Relaxed structures from a DFT study of Ti on Hf's site next to a vacancy of O in HfO2 (Pca21)

They can include metastable forms and reference structures, such as a clean host or a free molecule. Learned potentials proposed many of the starting structures, and made any amorphous part.

A periodic cell (Hf47O95Ti, charge +2), relaxed in HSE06:
143
Lattice="-5.245 -10.0681 5.0615 -5.245 5.0341 -10.1229 5.245 -5.0341 -10.1229" pbc="T T T"
Hf -0.135 -1.096 -17.799
O -1.383 0.212 -16.571
O -1.412 -4.842 -16.442
O -0.686 -2.138 -15.945
Hf 0.136 -3.845 -15.228
Hf -2.43 -1.175 -15.235
Ti -4.939 -8.729 -15.076
Hf -2.429 -6.187 -15.149
O -1.222 0.2 -13.967
O -3.825 -5.221 -13.899
O -1.204 -4.836 -13.915
O -3.827 -0.213 -13.933
O -4.526 -7.89 -13.391
O -1.877 -7.197 -13.362
O -4.534 -2.872 -13.359
O 0.692 -2.835 -13.399
O -1.904 -2.164 -13.402
Hf 2.336 -3.76 -12.718
Hf -0.198 -1.134 -12.655
Hf -2.791 1.153 -12.684
Hf -2.75 -8.887 -12.645
Hf -5.402 -6.182 -12.625
Hf -0.138 -6.206 -12.647
Hf -2.775 -3.84 -12.643
O -4.015 -10.245 -11.412
O -1.394 -9.878 -11.376
O -4.003 -5.211 -11.376
O 1.389 -5.245 -11.394
O -1.345 -4.832 -11.389
O -4.032 -0.144 -11.385
O -1.424 0.196 -11.385
O -3.451 2.31 -10.972
O -3.311 -7.884 -10.853
O 1.935 -2.878 -10.876
O -5.943 -7.197 -10.843
O -0.669 -7.188 -10.842
O -3.327 -2.845 -10.846
O -5.959 -2.166 -10.823
O -0.701 -2.166 -10.848
Hf -2.458 -11.233 -10.13
Hf -5.053 -8.875 -10.132
Hf 0.157 -8.918 -10.127
Hf -2.436 -6.197 -10.116
Hf -5.077 -3.863 -10.102
Hf 0.177 -3.852 -10.121
Hf -2.455 -1.179 -10.099
Hf -5.091 1.202 -10.128
Hf 2.663 -6.373 -9.946
O 4.067 -4.844 -9.185
O -3.842 -10.253 -8.86
O -3.837 -5.225 -8.85
O -1.216 -4.833 -8.855
O -3.856 -0.142 -8.88
O -6.478 0.214 -8.852
O -1.213 -9.865 -8.836
O 1.382 -5.182 -8.831
O -6.467 -4.839 -8.836
O -1.217 0.194 -8.811
O 0.781 -7.825 -8.389
O -4.511 2.229 -8.366
O -1.918 -12.211 -8.323
O -4.533 -7.899 -8.311
O -7.158 -7.227 -8.337
O -1.906 -7.22 -8.322
O -4.537 -2.848 -8.321
O 0.702 -2.82 -8.347
O -7.19 -2.164 -8.284
O -1.93 -2.161 -8.295
O 3.343 -7.198 -8.234
Hf -0.173 -11.247 -7.59
Hf -2.796 -8.903 -7.576
Hf 2.433 -8.928 -7.562
Hf -5.443 -6.221 -7.579
Hf -0.193 -6.211 -7.587
Hf -2.809 -3.86 -7.584
Hf 2.436 -3.812 -7.597
Hf -5.429 -1.181 -7.598
Hf -2.799 1.158 -7.553
Hf -8.098 -3.841 -7.539
Hf -0.181 -1.174 -7.549
O -4.041 -10.265 -6.318
O 1.201 -10.271 -6.31
O -1.413 -9.972 -6.301
O -4.079 -5.208 -6.321
O 1.22 -5.235 -6.335
O -9.625 -4.977 -6.315
O -6.77 -4.901 -6.301
O -1.428 -4.868 -6.324
O -4.055 -0.179 -6.348
O -1.429 0.185 -6.216
O -0.699 -12.461 -5.791
O -3.334 -7.907 -5.78
O 1.913 -7.909 -5.775
O -5.975 -7.233 -5.766
O -0.719 -7.245 -5.807
O -3.34 -2.857 -5.779
O 1.909 -2.857 -5.816
O -5.963 -2.187 -5.796
O -0.715 -2.188 -5.77
O -3.336 2.173 -5.77
O -8.572 -2.85 -5.7
Hf 0.164 -3.897 -5.082
Hf -2.467 -11.258 -5.023
Hf -5.071 -8.903 -5.041
Hf 0.171 -8.894 -5.028
Hf -7.697 -6.248 -4.991
Hf -2.46 -6.229 -5.047
Hf -5.091 -3.858 -5.044
Hf -2.471 -1.217 -5.012
O -3.825 -10.261 -3.782
O -1.207 -9.894 -3.786
O -9.048 -5.168 -3.812
O -3.831 -5.234 -3.795
O -6.433 -4.856 -3.77
O -1.203 -4.872 -3.798
O -3.864 -0.165 -3.819
O -1.231 0.211 -3.522
O -4.528 -7.902 -3.251
O -4.509 -2.852 -3.265
O 0.727 -2.896 -3.316
O -1.885 -2.208 -3.263
O -1.895 -12.235 -3.245
O -7.154 -7.222 -3.24
O -1.907 -7.218 -3.244
Hf -2.797 -8.893 -2.504
Hf -5.394 -6.23 -2.512
Hf -0.158 -6.214 -2.513
Hf -2.783 -3.894 -2.541
Hf -0.105 -1.282 -2.53
O -1.398 -9.879 -1.255
O -4.021 -5.258 -1.261
O -1.395 -4.831 -1.257
O -4.043 -10.25 -1.233
O -3.348 -7.91 -0.699
O -5.96 -7.219 -0.71
O -3.335 -2.941 -0.732
O -0.82 -2.057 -0.741
Hf -2.449 -11.24 0.014
Hf -2.46 -6.219 0.015
Hf -5.086 -8.891 0.061
O -3.835 -10.282 1.311
O -3.863 -5.219 1.281
O -4.527 -7.859 1.787

A periodic cell (Hf47O95Ti, charge +1, net moment 1 μB), relaxed in HSE06:
143
Lattice="-5.245 -10.0681 5.0615 -5.245 5.0341 -10.1229 5.245 -5.0341 -10.1229" pbc="T T T"
Hf -0.177 -1.151 -17.769
O -1.398 0.191 -16.46
O -1.42 -4.887 -16.448
O -0.706 -2.185 -15.956
Hf -2.49 -6.252 -15.189
Hf 0.153 -3.844 -15.163
Hf -2.44 -1.181 -15.196
O -3.841 -5.243 -13.915
O -1.225 -4.88 -13.933
O -3.833 -0.214 -13.925
O -1.211 0.176 -13.929
O -1.894 -7.247 -13.414
O -4.535 -2.872 -13.37
O 0.71 -2.865 -13.365
O -1.896 -2.195 -13.398
O -4.543 -7.897 -13.309
Hf -2.811 -8.912 -12.699
Hf -2.793 -3.869 -12.656
Hf -2.795 1.154 -12.671
Hf -5.429 -6.203 -12.623
Hf -0.169 -6.202 -12.645
Hf 2.471 -3.856 -12.638
Hf -0.173 -1.177 -12.649
O -4.019 -10.27 -11.458
O -1.403 -9.88 -11.389
O -4.028 -5.221 -11.379
O 1.237 -5.217 -11.391
O -1.403 -4.85 -11.395
O 3.926 -4.852 -11.419
O -4.022 -0.16 -11.381
O -1.415 0.189 -11.383
O -3.323 -7.909 -10.853
O -3.325 -2.857 -10.853
O -3.378 2.286 -10.937
O -5.972 -7.192 -10.805
O -0.702 -7.196 -10.842
O 1.935 -2.874 -10.825
O -5.946 -2.163 -10.847
O -0.701 -2.171 -10.839
Hf -2.45 -11.236 -10.127
Hf -5.069 -8.891 -10.139
Hf 0.171 -8.871 -10.103
Hf -2.461 -6.214 -10.116
Hf 2.805 -6.17 -10.129
Hf -5.073 -3.859 -10.115
Hf 0.172 -3.861 -10.112
Hf -2.441 -1.187 -10.109
Hf -5.069 1.185 -10.127
O -3.84 -10.258 -8.878
O -1.214 -9.878 -8.854
O 1.403 -5.222 -8.859
O -1.223 -4.844 -8.858
O 4.009 -4.809 -8.87
O -3.835 -0.175 -8.858
O -6.442 0.212 -8.861
O -3.845 -5.228 -8.844
O -6.457 -4.826 -8.825
O -1.209 0.181 -8.844
O -7.143 -2.132 -8.355
O -4.486 2.212 -8.361
O -1.905 -12.244 -8.313
O -4.542 -7.898 -8.314
O 0.708 -7.892 -8.301
O -7.148 -7.241 -8.319
O -1.915 -7.213 -8.314
O 3.342 -7.203 -8.343
O 0.698 -2.862 -8.302
O -4.534 -2.843 -8.333
O -1.917 -2.169 -8.291
Hf -0.177 -11.23 -7.577
Hf -2.796 -8.893 -7.592
Hf 2.461 -8.884 -7.581
Hf -5.447 -6.231 -7.57
Hf -0.179 -6.207 -7.587
Hf -2.814 -3.86 -7.584
Hf 2.445 -3.852 -7.584
Hf -7.987 -3.73 -7.563
Hf -5.409 -1.158 -7.604
Hf -0.167 -1.18 -7.551
Hf -2.801 1.146 -7.558
O -4.022 -10.273 -6.315
O 1.217 -10.271 -6.32
O -1.408 -9.872 -6.319
O -4.108 -5.198 -6.31
O 1.214 -5.224 -6.332
O -6.867 -4.98 -6.312
O -1.442 -4.861 -6.325
O -4.053 -0.188 -6.319
O -1.418 0.182 -6.324
O -6.041 -2.274 -5.879
O -0.707 -12.216 -5.756
O -3.321 -7.904 -5.78
O 1.919 -7.905 -5.781
O -0.701 -7.202 -5.767
O -8.663 -2.953 -5.785
O -3.366 -2.851 -5.783
O 1.91 -2.855 -5.77
O -0.729 -2.185 -5.767
O -3.326 2.161 -5.768
O -5.92 -7.25 -5.746
Hf 0.168 -8.899 -5.052
Hf 0.164 -3.876 -5.067
Hf -2.48 -1.163 -5.083
Hf -2.448 -11.241 -5.038
Hf -5.049 -8.929 -5.033
Hf -2.455 -6.226 -5.044
Hf -5.09 -3.851 -5.027
Ti 0.031 -13.761 -4.913
Hf -7.621 -6.33 -4.917
O -9.117 -5.202 -3.993
O -1.218 -9.87 -3.776
O -3.828 -5.231 -3.778
O -6.431 -4.884 -3.772
O -1.215 -4.853 -3.793
O -3.838 -0.191 -3.791
O -1.235 0.175 -3.817
O -3.831 -10.267 -3.738
O -4.529 -2.858 -3.266
O 0.694 -2.892 -3.276
O -1.927 -2.184 -3.278
O -1.916 -12.234 -3.234
O -4.521 -7.903 -3.231
O -7.115 -7.237 -3.17
O -1.913 -7.208 -3.234
Hf -0.285 -1.252 -2.574
Hf -2.783 -8.889 -2.489
Hf -5.369 -6.212 -2.485
Hf -0.157 -6.215 -2.528
Hf -2.799 -3.877 -2.52
O -4.013 -5.205 -1.251
O -1.393 -4.825 -1.268
O -1.418 -9.885 -1.229
O -4.043 -10.258 -1.14
O -3.325 -7.881 -0.698
O -5.935 -7.205 -0.691
O -3.318 -2.842 -0.73
O -0.688 -2.148 -0.745
Hf -2.444 -6.178 -0.013
Hf -2.46 -11.25 0.07
Hf -5.081 -8.858 0.059
O -3.822 -5.203 1.27
O -3.846 -10.281 1.569
O -4.513 -7.858 1.801

A periodic cell (Hf47O95Ti, charge -1, net moment 1 μB), relaxed in HSE06:
143
Lattice="-5.245 -10.0681 5.0615 -5.245 5.0341 -10.1229 5.245 -5.0341 -10.1229" pbc="T T T"
Hf -0.199 -1.149 -17.745
O -1.409 -4.842 -16.449
O -1.403 0.197 -16.45
O -0.701 -2.161 -15.896
Hf -2.458 -6.207 -15.187
Hf 0.169 -3.848 -15.172
Hf -2.448 -1.17 -15.178
Ti -4.927 -8.904 -15.038
O -3.841 -5.234 -13.912
O -1.213 -4.832 -13.91
O -3.837 -0.189 -13.914
O -1.21 0.191 -13.923
O -1.918 -7.196 -13.383
O -4.542 -2.866 -13.365
O 0.697 -2.86 -13.369
O -1.926 -2.166 -13.365
O -4.525 -7.946 -13.345
Hf -2.778 -8.909 -12.687
Hf -0.17 -1.173 -12.656
Hf -5.411 -6.226 -12.648
Hf -0.178 -6.209 -12.646
Hf -2.796 -3.862 -12.646
Hf 2.46 -3.873 -12.636
Hf -2.799 1.182 -12.646
O -4.015 -10.261 -11.466
O -1.393 -9.884 -11.378
O -4.037 -5.226 -11.383
O 1.177 -5.215 -11.381
O -1.425 -4.851 -11.381
O 3.771 -4.931 -11.443
O -4.03 -0.192 -11.384
O -1.407 0.192 -11.39
O -3.329 -7.905 -10.826
O -5.947 -7.205 -10.83
O -0.709 -7.212 -10.836
O -3.327 -2.864 -10.837
O 1.904 -2.873 -10.836
O -5.946 -2.177 -10.842
O -0.71 -2.167 -10.845
O -3.325 2.175 -10.842
Hf -2.434 -11.247 -10.124
Hf -5.06 -8.9 -10.142
Hf 0.171 -8.905 -10.107
Hf -2.456 -6.224 -10.114
Hf 2.797 -6.191 -10.124
Hf -5.078 -3.866 -10.113
Hf 0.16 -3.857 -10.117
Hf -2.453 -1.17 -10.121
Hf -5.069 1.178 -10.119
O -3.836 -10.259 -8.891
O -3.833 -5.223 -8.851
O 1.402 -5.223 -8.855
O -1.216 -4.847 -8.85
O 4.037 -4.84 -8.87
O -6.446 0.187 -8.854
O -1.216 0.201 -8.862
O -1.207 -9.898 -8.838
O -6.45 -4.855 -8.849
O -3.83 -0.178 -8.85
O -1.921 -12.251 -8.315
O -4.543 -7.904 -8.308
O 0.701 -7.893 -8.305
O -7.16 -7.206 -8.299
O -1.917 -7.209 -8.302
O 3.32 -7.211 -8.311
O -4.532 -2.857 -8.312
O 0.71 -2.861 -8.31
O -7.15 -2.18 -8.314
O -1.911 -2.17 -8.318
O -4.522 2.215 -8.342
Hf -2.789 -8.908 -7.594
Hf 2.448 -8.892 -7.586
Hf -5.418 -6.218 -7.575
Hf -0.168 -6.205 -7.584
Hf -2.79 -3.858 -7.589
Hf 2.462 -3.866 -7.601
Hf -5.411 -1.172 -7.585
Hf -0.165 -1.169 -7.597
Hf -2.793 1.19 -7.584
Hf -0.175 -11.294 -7.523
Hf -8.057 -3.839 -7.55
O -4.028 -10.258 -6.343
O 1.208 -10.226 -6.323
O -1.414 -9.871 -6.31
O -4.03 -5.216 -6.324
O 1.218 -5.216 -6.324
O -6.655 -4.836 -6.317
O -1.41 -4.844 -6.322
O -4.032 -0.176 -6.326
O -1.406 0.186 -6.337
O -9.279 -5.219 -6.222
O -0.71 -12.255 -5.764
O -3.33 -7.891 -5.787
O 1.917 -7.887 -5.77
O -5.955 -7.189 -5.755
O -0.703 -7.199 -5.774
O -3.329 -2.857 -5.783
O 1.926 -2.865 -5.766
O -8.581 -2.799 -5.834
O -5.94 -2.164 -5.778
O -0.703 -2.173 -5.795
O -3.324 2.169 -5.772
Hf -2.412 -11.284 -5.057
Hf -5.07 -8.892 -5.067
Hf 0.164 -8.89 -5.053
Hf -2.452 -6.207 -5.056
Hf -5.075 -3.855 -5.059
Hf -2.442 -1.171 -5.055
Hf -7.739 -6.169 -5.046
Hf 0.175 -3.847 -5.047
O -3.837 -10.257 -3.799
O -1.205 -9.885 -3.784
O -3.84 -5.219 -3.794
O -1.213 -4.853 -3.794
O -6.476 -4.839 -3.792
O -3.832 -0.192 -3.791
O -1.203 0.185 -3.812
O -4.544 -7.898 -3.25
O -1.918 -7.214 -3.254
O -4.543 -2.863 -3.251
O -1.905 -2.184 -3.268
O -1.92 -12.227 -3.216
O -7.193 -7.168 -3.225
O 0.702 -2.859 -3.239
Hf -2.79 -8.906 -2.532
Hf -5.417 -6.209 -2.528
Hf -0.173 -6.211 -2.524
Hf -2.792 -3.85 -2.519
Hf -0.176 -1.149 -2.482
O -4.026 -10.265 -1.253
O -1.407 -9.887 -1.261
O -4.031 -5.23 -1.262
O -1.413 -4.857 -1.264
O -3.319 -7.902 -0.728
O -5.946 -7.22 -0.732
O -3.337 -2.859 -0.727
O -0.719 -2.202 -0.721
Hf -2.449 -11.243 0.02
Hf -5.067 -8.897 0.004
Hf -2.454 -6.214 0.01
O -3.834 -10.26 1.307
O -3.818 -5.214 1.269
O -4.532 -7.889 1.779

A periodic cell (Hf47O95Ti, charge +2), relaxed in DD-r2SCAN (21.2% exact exchange):
143
Lattice="-5.2256 -10.0338 5.043 -5.2256 5.0169 -10.086 5.2256 -5.0169 -10.086" pbc="T T T"
Hf -0.131 -1.093 -17.73
O -1.365 0.22 -16.509
O -1.395 -4.818 -16.384
O -0.674 -2.122 -15.875
Hf 0.141 -3.832 -15.169
Hf -2.419 -1.167 -15.178
Hf -2.416 -6.161 -15.095
Ti -4.914 -8.702 -15.014
O -1.202 -4.812 -13.865
O -3.817 -0.217 -13.884
O -1.221 0.205 -13.916
O -3.814 -5.207 -13.85
O -4.511 -7.867 -13.33
O -1.874 -7.161 -13.301
O -4.521 -2.867 -13.299
O 0.689 -2.83 -13.337
O -1.899 -2.148 -13.341
Hf 2.336 -3.748 -12.666
Hf -2.734 -8.855 -12.597
Hf -5.379 -6.155 -12.579
Hf -0.132 -6.181 -12.601
Hf -2.761 -3.827 -12.597
Hf -0.191 -1.127 -12.609
Hf -2.776 1.148 -12.638
O -3.989 -10.214 -11.369
O 1.396 -5.233 -11.352
O -1.378 -9.838 -11.336
O -3.977 -5.196 -11.335
O -1.329 -4.808 -11.349
O -4.005 -0.149 -11.344
O -1.408 0.205 -11.343
O -3.43 2.297 -10.925
O -3.289 -7.863 -10.801
O -5.91 -7.163 -10.792
O -0.656 -7.155 -10.79
O 1.934 -2.873 -10.823
O -3.304 -2.841 -10.794
O -5.927 -2.149 -10.773
O -0.69 -2.148 -10.796
Hf -2.445 -11.191 -10.092
Hf 0.16 -8.888 -10.09
Hf -5.033 -8.846 -10.096
Hf -2.425 -6.172 -10.079
Hf -5.055 -3.849 -10.065
Hf 0.178 -3.837 -10.082
Hf -2.444 -1.17 -10.062
Hf -5.069 1.197 -10.092
Hf 2.655 -6.347 -9.914
O 4.045 -4.814 -9.149
O -3.831 -10.222 -8.828
O -1.212 -9.826 -8.804
O -3.827 -5.211 -8.819
O 1.372 -5.168 -8.801
O -6.447 -4.813 -8.803
O -1.217 -4.809 -8.823
O -3.844 -0.145 -8.846
O -6.457 0.222 -8.821
O -1.216 0.202 -8.779
O -1.912 -12.162 -8.283
O -4.519 -7.878 -8.268
O 0.774 -7.806 -8.346
O -7.133 -7.194 -8.296
O -1.902 -7.186 -8.28
O -4.522 -2.843 -8.279
O 0.698 -2.817 -8.303
O -1.925 -2.144 -8.253
O -4.497 2.216 -8.323
O 3.326 -7.161 -8.191
O -7.164 -2.146 -8.243
Hf -0.167 -11.206 -7.563
Hf -5.417 -6.197 -7.553
Hf -0.188 -6.186 -7.56
Hf -2.793 -3.846 -7.557
Hf 2.435 -3.802 -7.575
Hf -5.403 -1.171 -7.57
Hf -2.781 -8.872 -7.548
Hf 2.429 -8.896 -7.535
Hf -8.059 -3.827 -7.514
Hf -0.175 -1.165 -7.521
Hf -2.783 1.156 -7.525
O -4.014 -10.234 -6.295
O 1.208 -10.24 -6.288
O -1.395 -9.929 -6.277
O -4.05 -5.196 -6.298
O 1.228 -5.221 -6.315
O -9.563 -4.974 -6.283
O -6.728 -4.873 -6.279
O -1.41 -4.843 -6.303
O -4.027 -0.183 -6.322
O -1.413 0.192 -6.193
O -0.691 -12.414 -5.766
O -0.707 -7.21 -5.775
O 1.914 -2.854 -5.786
O -5.931 -2.17 -5.763
O -3.313 -7.885 -5.747
O 1.916 -7.889 -5.741
O -5.945 -7.197 -5.734
O -3.317 -2.853 -5.746
O -8.531 -2.845 -5.668
O -0.701 -2.171 -5.737
O -3.314 2.162 -5.738
Hf 0.169 -3.884 -5.066
Hf -2.454 -11.215 -5.006
Hf -5.051 -8.871 -5.023
Hf 0.173 -8.864 -5.011
Hf -7.673 -6.215 -4.98
Hf -2.449 -6.202 -5.03
Hf -5.069 -3.847 -5.028
Hf -2.458 -1.209 -4.992
O -3.815 -10.23 -3.769
O -1.207 -9.852 -3.772
O -3.822 -5.22 -3.783
O -9.02 -5.15 -3.795
O -6.415 -4.829 -3.758
O -1.202 -4.848 -3.786
O -3.849 -0.165 -3.802
O -1.223 0.215 -3.506
O 0.722 -2.892 -3.295
O -1.888 -12.185 -3.224
O -4.515 -7.88 -3.228
O -7.135 -7.186 -3.222
O -1.904 -7.184 -3.221
O -4.495 -2.847 -3.243
O -1.88 -2.193 -3.238
Hf -2.783 -8.862 -2.496
Hf -5.373 -6.205 -2.506
Hf -0.154 -6.189 -2.506
Hf -2.769 -3.882 -2.533
Hf -0.099 -1.278 -2.518
O -1.383 -9.838 -1.251
O -3.997 -5.245 -1.258
O -1.379 -4.808 -1.255
O -4.018 -10.218 -1.228
O -3.326 -7.889 -0.685
O -5.929 -7.187 -0.699
O -3.312 -2.939 -0.718
O -0.807 -2.043 -0.726
Hf -2.437 -11.199 0.013
Hf -2.448 -6.194 0.014
Hf -5.063 -8.861 0.062
O -3.822 -10.25 1.307
O -3.851 -5.205 1.275
O -4.509 -7.836 1.79

A periodic cell (Hf47O95Ti, charge +1, net moment 1 μB), relaxed in DD-r2SCAN (21.2% exact exchange):
143
Lattice="-5.2256 -10.0338 5.043 -5.2256 5.0169 -10.086 5.2256 -5.0169 -10.086" pbc="T T T"
Hf -0.177 -1.143 -17.708
O -1.408 -4.862 -16.39
O -1.386 0.198 -16.403
O -0.699 -2.168 -15.889
Hf -2.483 -6.226 -15.135
Hf 0.15 -3.831 -15.11
Hf -2.433 -1.173 -15.143
O -3.836 -5.228 -13.867
O -1.229 -4.856 -13.884
O -3.829 -0.216 -13.877
O -1.215 0.183 -13.881
O -1.894 -7.212 -13.355
O -4.527 -2.868 -13.31
O 0.7 -2.861 -13.305
O -1.897 -2.178 -13.34
O -4.533 -7.876 -13.247
Hf -2.801 -8.879 -12.654
Hf -5.409 -6.179 -12.58
Hf -0.168 -6.177 -12.601
Hf -2.784 -3.856 -12.612
Hf 2.462 -3.841 -12.594
Hf -0.173 -1.168 -12.606
Hf -2.785 1.15 -12.629
O -3.997 -10.24 -11.42
O 1.239 -5.202 -11.352
O -1.391 -4.825 -11.356
O 3.92 -4.825 -11.376
O -1.391 -9.837 -11.349
O -4.007 -5.207 -11.34
O -4.001 -0.163 -11.342
O -1.404 0.197 -11.344
O -3.364 2.276 -10.893
O -3.305 -7.888 -10.802
O -5.944 -7.158 -10.756
O -0.695 -7.161 -10.793
O -3.308 -2.852 -10.804
O 1.933 -2.869 -10.775
O -0.694 -2.153 -10.789
O -5.92 -2.146 -10.798
Hf -2.444 -11.194 -10.093
Hf -5.052 -8.861 -10.105
Hf 0.167 -8.84 -10.069
Hf -2.454 -6.188 -10.08
Hf 2.79 -6.146 -10.092
Hf -5.057 -3.846 -10.08
Hf 0.168 -3.847 -10.078
Hf -2.435 -1.178 -10.074
Hf -5.052 1.181 -10.093
O -3.836 -10.228 -8.849
O -1.22 -9.837 -8.825
O -3.84 -5.214 -8.814
O 1.387 -5.208 -8.829
O -6.441 -4.801 -8.794
O -1.228 -4.818 -8.828
O 3.982 -4.787 -8.839
O -3.829 -0.176 -8.829
O -6.427 0.22 -8.832
O -1.214 0.19 -8.813
O -1.906 -12.193 -8.275
O -4.533 -7.877 -8.275
O 0.697 -7.87 -8.261
O -7.127 -7.208 -8.28
O -1.916 -7.178 -8.273
O 3.321 -7.17 -8.302
O 0.686 -2.857 -8.261
O -4.525 -2.838 -8.293
O -1.918 -2.15 -8.25
O -7.125 -2.114 -8.316
O -4.476 2.2 -8.322
Hf -0.177 -11.186 -7.552
Hf -2.787 -8.863 -7.567
Hf 2.45 -8.854 -7.555
Hf -0.18 -6.182 -7.561
Hf -2.804 -3.846 -7.559
Hf 2.435 -3.838 -7.559
Hf -5.389 -1.149 -7.579
Hf -5.426 -6.206 -7.545
Hf -7.958 -3.714 -7.537
Hf -0.167 -1.171 -7.525
Hf -2.791 1.142 -7.531
O -4.001 -10.241 -6.296
O 1.218 -10.238 -6.301
O -1.397 -9.828 -6.299
O -4.084 -5.185 -6.29
O 1.216 -5.209 -6.311
O -6.831 -4.954 -6.287
O -1.43 -4.836 -6.305
O -4.032 -0.191 -6.299
O -1.406 0.19 -6.3
O -8.628 -2.946 -5.756
O -3.35 -2.847 -5.752
O -6.015 -2.257 -5.85
O -0.701 -12.162 -5.73
O -3.305 -7.882 -5.75
O 1.916 -7.883 -5.749
O -5.894 -7.217 -5.716
O -0.694 -7.167 -5.735
O 1.908 -2.849 -5.739
O -0.722 -2.168 -5.736
O -3.31 2.149 -5.737
Hf 0.161 -3.863 -5.051
Hf -2.472 -1.157 -5.065
Hf -2.441 -11.197 -5.022
Hf -5.032 -8.899 -5.017
Hf 0.164 -8.867 -5.035
Hf -2.449 -6.199 -5.029
Hf -5.076 -3.841 -5.013
Ti 0.025 -13.716 -4.9
Hf -7.595 -6.304 -4.9
O -9.094 -5.188 -3.985
O -1.223 -9.829 -3.765
O -3.824 -5.216 -3.768
O -6.416 -4.859 -3.758
O -1.221 -4.828 -3.782
O -3.832 -0.193 -3.78
O -1.237 0.18 -3.802
O -3.826 -10.236 -3.727
O 0.683 -2.887 -3.256
O -1.928 -2.168 -3.256
O -1.916 -12.184 -3.215
O -4.513 -7.881 -3.209
O -1.915 -7.174 -3.212
O -4.521 -2.853 -3.246
O -7.099 -7.201 -3.15
Hf -0.283 -1.245 -2.562
Hf -2.774 -8.859 -2.481
Hf -5.35 -6.187 -2.478
Hf -0.159 -6.19 -2.521
Hf -2.791 -3.863 -2.515
O -1.383 -4.801 -1.267
O -1.407 -9.844 -1.227
O -3.993 -5.191 -1.249
O -4.023 -10.226 -1.138
O -3.309 -7.86 -0.685
O -5.909 -7.171 -0.679
O -3.303 -2.837 -0.718
O -0.683 -2.132 -0.732
Hf -2.437 -6.153 -0.015
Hf -2.452 -11.207 0.069
Hf -5.064 -8.829 0.058
O -3.817 -5.188 1.262
O -3.836 -10.248 1.562
O -4.503 -7.835 1.803
